Relaxed structures: P63/mmc Sc2O2S(0001) on F-43m CdTe(111)B

7 cells of Sc2O2S(0001) on 4 of CdTe(111)B, with [1-540] along [10-1]; the film is strained by −1.1% and −1.1% in the plane and +0.9% along its normal. The learned potential PET-MAD placed the film on the substrate, for up to three pairs of terminations. DFT then relaxed up to 6 Å on each side of the interface, with the rest of the substrate held and the rest of the film rigid, and the same atoms of each slab alone.

The interface (24 Cd, 42 O, 21 S, 42 Sc and 24 Te atoms), relaxed in r2SCAN+rVV10:
153
Lattice="9.2304 0 0 4.6152 7.9938 0 0 0 53.76" pbc="T T F"
Te 6.928 1.641 7.144
Cd 11.536 4.221 7.122
Te 4.873 5.19 7.139
Te 8.969 5.186 7.135
Cd 9.428 7.893 7.121
Cd 13.668 7.9 7.121
Te 2.317 1.34 7.17
Cd 2.31 1.333 10.014
Cd 6.924 1.347 9.968
Cd 4.63 5.322 9.964
Cd 9.219 5.322 9.962
Te 4.615 2.665 10.936
Te 9.23 2.665 10.936
Te 6.923 6.662 10.936
Te 11.538 6.662 10.936
Cd 4.615 2.665 13.763
Cd 9.23 2.665 13.763
Cd 6.923 6.662 13.763
Cd 11.538 6.662 13.763
Te 0 0 14.705
Te 4.615 0 14.705
Te 2.308 3.997 14.705
Te 6.923 3.997 14.705
Cd 0 0 17.531
Cd 4.615 0 17.531
Cd 2.308 3.997 17.531
Cd 6.923 3.997 17.531
Te 2.308 1.332 18.473
Te 6.923 1.332 18.473
Te 4.615 5.329 18.473
Te 9.23 5.329 18.473
Cd 2.308 1.332 21.299
Cd 6.923 1.332 21.299
Cd 4.615 5.329 21.299
Cd 9.23 5.329 21.299
Te 9.222 2.655 22.193
Te 6.914 6.668 22.2
Te 11.543 6.662 22.191
Te 4.609 2.664 22.294
Cd 9.164 2.487 24.992
Cd 11.679 6.715 24.99
Cd 6.778 6.798 25.001
Cd 4.592 2.704 25.116
Te 11.424 3.991 25.987
Te 6.932 4.064 25.986
Te 9.258 7.966 25.979
Te 13.812 7.99 26.276
Cd 9.198 5.362 27.054
O 9.746 1.927 29.311
O 9.106 5.319 29.263
O 5.832 6.44 29.316
O 11.709 7.572 29.31
O 3.782 0.762 29.354
O 6.453 2.989 29.352
O 3.195 4.191 29.364
Sc 13.712 7.978 29.733
Sc 5.778 1.107 29.88
Sc 2.495 2.293 29.887
Sc 8.407 3.355 29.925
Sc 5.163 4.543 29.892
Sc 11.139 5.7 29.945
Sc 7.74 6.885 29.936
S 1.82 0.372 31.675
S 7.777 1.486 31.672
S 4.478 2.646 31.697
S 10.406 3.797 31.686
S 7.126 4.932 31.683
S 3.838 6.088 31.679
S 9.749 7.21 31.685
Sc 5.795 1.127 33.478
Sc 2.501 2.267 33.478
Sc 8.434 3.406 33.484
Sc 5.135 4.549 33.479
Sc 11.072 5.695 33.487
Sc 7.771 6.835 33.486
Sc 13.707 7.977 33.47
O 3.816 0.742 34.011
O 9.752 1.887 34.01
O 6.458 3.028 34.011
O 3.158 4.172 34.012
O 9.092 5.312 34.013
O 5.797 6.453 34.01
O 11.729 7.597 34.01
O 5.795 1.125 35.648
O 2.499 2.267 35.648
O 8.432 3.409 35.648
O 5.136 4.551 35.648
O 11.07 5.693 35.648
O 7.773 6.835 35.648
O 13.707 7.977 35.648
Sc 3.817 0.745 36.183
Sc 9.751 1.887 36.183
Sc 6.455 3.029 36.183
Sc 3.158 4.17 36.183
Sc 9.092 5.312 36.183
Sc 5.795 6.454 36.183
Sc 11.729 7.596 36.183
S 1.839 0.365 37.986
S 7.773 1.507 37.986
S 4.477 2.649 37.986
S 10.411 3.791 37.986
S 7.114 4.933 37.986
S 3.817 6.075 37.986
S 9.751 7.217 37.986
Sc 3.818 0.745 39.789
Sc 9.751 1.887 39.789
Sc 6.455 3.029 39.789
Sc 3.158 4.171 39.789
Sc 9.092 5.313 39.789
Sc 5.795 6.455 39.789
Sc 11.729 7.597 39.789
O 5.795 1.125 40.324
O 2.499 2.267 40.324
O 8.433 3.409 40.324
O 5.136 4.551 40.324
O 11.07 5.693 40.324
O 7.773 6.835 40.324
O 13.707 7.977 40.324
O 3.814 0.746 41.966
O 9.748 1.888 41.966
O 6.451 3.03 41.966
O 3.155 4.172 41.966
O 9.088 5.314 41.966
O 5.792 6.456 41.966
O 11.726 7.598 41.966
Sc 5.793 1.127 42.492
Sc 2.496 2.269 42.492
Sc 8.43 3.411 42.492
Sc 5.133 4.553 42.492
Sc 11.067 5.695 42.492
Sc 7.771 6.837 42.492
Sc 13.704 7.979 42.492
S 1.836 0.366 44.29
S 7.77 1.508 44.29
S 4.473 2.65 44.29
S 10.407 3.792 44.29
S 7.111 4.934 44.29
S 3.814 6.075 44.29
S 9.748 7.217 44.29
Sc 5.791 1.126 46.08
Sc 2.494 2.268 46.08
Sc 8.428 3.409 46.08
Sc 5.132 4.551 46.08
Sc 11.066 5.694 46.08
Sc 7.769 6.835 46.08
Sc 13.703 7.977 46.08
O 3.814 0.744 46.673
O 9.748 1.886 46.673
O 6.451 3.028 46.673
O 3.155 4.17 46.673
O 9.089 5.312 46.673
O 5.792 6.454 46.673
O 11.726 7.596 46.673

The strained slab of P63/mmc Sc2O2S(0001) alone (42 O, 21 S and 42 Sc atoms), relaxed in r2SCAN+rVV10:
105
Lattice="9.2304 0 0 4.6152 7.9938 0 0 0 30.72" pbc="T T F"
O 3.802 0.741 6.677
O 9.736 1.883 6.677
O 6.439 3.025 6.677
O 3.143 4.167 6.677
O 9.077 5.309 6.677
O 5.78 6.451 6.677
O 11.714 7.593 6.677
Sc 5.78 1.123 7.261
Sc 2.484 2.264 7.261
Sc 8.418 3.406 7.261
Sc 5.121 4.548 7.261
Sc 11.055 5.69 7.261
Sc 7.758 6.832 7.261
Sc 13.692 7.974 7.261
S 1.824 0.36 9.053
S 7.758 1.502 9.053
S 4.461 2.644 9.053
S 10.395 3.786 9.053
S 7.099 4.928 9.053
S 3.802 6.07 9.053
S 9.736 7.212 9.053
Sc 5.78 1.121 10.854
Sc 2.483 2.263 10.854
Sc 8.417 3.405 10.854
Sc 5.12 4.547 10.854
Sc 11.054 5.689 10.854
Sc 7.758 6.831 10.854
Sc 13.692 7.973 10.854
O 3.802 0.74 11.384
O 9.736 1.882 11.384
O 6.439 3.024 11.384
O 3.142 4.166 11.384
O 9.076 5.308 11.384
O 5.78 6.45 11.384
O 11.714 7.592 11.384
O 5.78 1.12 13.021
O 2.483 2.262 13.021
O 8.417 3.404 13.021
O 5.12 4.546 13.021
O 11.054 5.688 13.021
O 7.758 6.83 13.021
O 13.691 7.972 13.021
Sc 3.802 0.74 13.556
Sc 9.736 1.882 13.556
Sc 6.439 3.024 13.556
Sc 3.142 4.166 13.556
Sc 9.076 5.308 13.556
Sc 5.78 6.45 13.556
Sc 11.714 7.592 13.556
S 1.824 0.36 15.359
S 7.758 1.502 15.359
S 4.461 2.644 15.359
S 10.395 3.786 15.359
S 7.098 4.928 15.359
S 3.802 6.07 15.359
S 9.736 7.212 15.359
Sc 3.802 0.74 17.162
Sc 9.736 1.882 17.162
Sc 6.439 3.024 17.162
Sc 3.143 4.166 17.162
Sc 9.076 5.308 17.162
Sc 5.78 6.45 17.162
Sc 11.714 7.592 17.162
O 5.78 1.121 17.697
O 2.483 2.263 17.697
O 8.417 3.405 17.697
O 5.121 4.547 17.697
O 11.054 5.689 17.697
O 7.758 6.831 17.697
O 13.692 7.973 17.697
O 3.798 0.741 19.338
O 9.732 1.883 19.338
O 6.436 3.025 19.338
O 3.139 4.167 19.338
O 9.073 5.309 19.338
O 5.776 6.451 19.338
O 11.71 7.593 19.338
Sc 5.777 1.123 19.865
Sc 2.481 2.265 19.865
Sc 8.414 3.407 19.865
Sc 5.118 4.549 19.865
Sc 11.052 5.691 19.865
Sc 7.755 6.832 19.865
Sc 13.689 7.974 19.865
S 1.82 0.361 21.663
S 7.754 1.503 21.663
S 4.458 2.645 21.663
S 10.391 3.787 21.663
S 7.095 4.929 21.663
S 3.798 6.071 21.663
S 9.732 7.213 21.663
Sc 5.776 1.121 23.453
Sc 2.479 2.263 23.453
Sc 8.413 3.405 23.453
Sc 5.116 4.547 23.453
Sc 11.05 5.689 23.453
Sc 7.753 6.831 23.453
Sc 13.687 7.973 23.453
O 3.799 0.739 24.046
O 9.732 1.881 24.046
O 6.436 3.023 24.046
O 3.139 4.165 24.046
O 9.073 5.307 24.046
O 5.777 6.449 24.046
O 11.71 7.591 24.046

The interface (24 Cd, 42 O, 21 S, 42 Sc and 24 Te atoms), relaxed in r2SCAN+rVV10:
153
Lattice="9.2304 0 0 4.6152 7.9938 0 0 0 56" pbc="T T F"
Te 2.314 3.997 6.93
Cd 2.31 1.56 8.617
Cd 4.422 5.212 8.624
Cd 9.438 5.22 8.626
Te 6.926 6.665 9.281
Cd 6.931 1.343 9.734
Te 4.593 2.676 9.944
Te 9.264 2.684 9.942
Te 11.545 6.642 9.941
Cd 4.615 2.665 12.713
Cd 9.23 2.665 12.713
Cd 6.923 6.662 12.713
Cd 11.538 6.662 12.713
Te 0 0 13.655
Te 4.615 0 13.655
Te 2.308 3.997 13.655
Te 6.923 3.997 13.655
Cd 0 0 16.482
Cd 4.615 0 16.482
Cd 2.308 3.997 16.482
Cd 6.923 3.997 16.482
Te 2.308 1.332 17.424
Te 6.923 1.332 17.424
Te 4.615 5.329 17.424
Te 9.23 5.329 17.424
Cd 2.308 1.332 20.25
Cd 6.923 1.332 20.25
Cd 4.615 5.329 20.25
Cd 9.23 5.329 20.25
Te 4.615 2.665 21.192
Te 9.23 2.665 21.192
Te 6.923 6.662 21.192
Te 11.538 6.662 21.192
Cd 4.69 2.683 24.01
Cd 9.236 2.661 24.012
Cd 6.984 6.642 24.009
Cd 11.572 6.667 24.007
Te 2.339 3.969 24.905
Te 6.968 4.004 24.934
Te 4.679 7.986 24.934
Te 4.644 0.026 24.959
Cd 11.562 4.575 27.639
Cd 13.442 7.637 27.688
Cd 9.867 7.773 27.701
Cd 7.021 4.02 27.753
Te 7.104 1.422 28.883
Te 4.702 5.209 28.874
Te 9.245 5.364 28.876
O 5.79 0.143 31.744
O 2.528 1.312 31.702
O 8.484 2.486 31.747
O 5.184 3.558 31.742
O 11.127 4.721 31.734
O 4.501 7.064 31.737
O 7.753 5.882 31.755
Sc 7.793 0.562 32.294
Sc 4.499 1.679 32.334
Sc 10.451 2.836 32.333
Sc 3.857 5.119 32.277
Sc 9.77 6.246 32.293
Sc 6.473 7.414 32.338
Sc 7.141 3.975 32.353
S 0.547 0.937 34.107
S 6.487 2.064 34.108
S 3.193 3.214 34.102
S 9.125 4.362 34.108
S 5.812 5.497 34.107
S 11.758 6.638 34.089
S 8.457 7.777 34.108
Sc 7.802 0.547 35.903
Sc 4.505 1.69 35.908
Sc 10.44 2.833 35.908
Sc 7.143 3.975 35.91
Sc 3.845 5.118 35.901
Sc 9.782 6.259 35.902
Sc 6.483 7.401 35.908
O 5.825 0.167 36.432
O 2.528 1.31 36.434
O 8.461 2.453 36.433
O 5.165 3.593 36.433
O 11.1 4.737 36.432
O 7.802 5.878 36.433
O 4.504 7.02 36.432
O 7.803 0.548 38.072
O 4.506 1.69 38.072
O 10.44 2.832 38.072
O 7.143 3.974 38.072
O 3.847 5.116 38.072
O 9.781 6.258 38.072
O 6.484 7.4 38.072
Sc 5.825 0.168 38.607
Sc 2.528 1.31 38.607
Sc 8.462 2.452 38.607
Sc 5.165 3.594 38.607
Sc 11.099 4.736 38.607
Sc 7.803 5.878 38.607
Sc 4.506 7.02 38.607
S 0.55 0.93 40.409
S 6.484 2.072 40.409
S 3.187 3.214 40.409
S 9.121 4.356 40.409
S 5.825 5.498 40.409
S 11.758 6.64 40.409
S 8.462 7.782 40.409
Sc 5.825 0.168 42.212
Sc 2.528 1.31 42.212
Sc 8.462 2.452 42.212
Sc 5.165 3.594 42.212
Sc 11.099 4.736 42.212
Sc 7.803 5.878 42.212
Sc 4.506 7.02 42.212
O 7.803 0.549 42.747
O 4.506 1.691 42.747
O 10.44 2.833 42.747
O 7.144 3.975 42.747
O 3.847 5.117 42.747
O 9.781 6.259 42.747
O 6.484 7.401 42.747
O 5.821 0.169 44.389
O 2.525 1.311 44.389
O 8.459 2.453 44.389
O 5.162 3.595 44.389
O 11.096 4.737 44.389
O 7.799 5.879 44.389
O 4.503 7.021 44.389
Sc 7.8 0.551 44.916
Sc 4.503 1.693 44.916
Sc 10.437 2.835 44.916
Sc 7.141 3.977 44.916
Sc 3.844 5.119 44.916
Sc 9.778 6.261 44.916
Sc 6.481 7.402 44.916
S 0.547 0.931 46.713
S 6.481 2.073 46.713
S 3.184 3.215 46.713
S 9.118 4.357 46.713
S 5.821 5.499 46.713
S 11.755 6.641 46.713
S 8.459 7.783 46.713
Sc 7.798 0.549 48.504
Sc 4.502 1.691 48.504
Sc 10.436 2.833 48.504
Sc 7.139 3.975 48.504
Sc 3.843 5.117 48.504
Sc 9.776 6.259 48.504
Sc 6.48 7.401 48.504
O 5.821 0.167 49.096
O 2.525 1.309 49.096
O 8.459 2.451 49.096
O 5.162 3.593 49.096
O 11.096 4.735 49.096
O 7.799 5.877 49.096
O 4.503 7.019 49.096
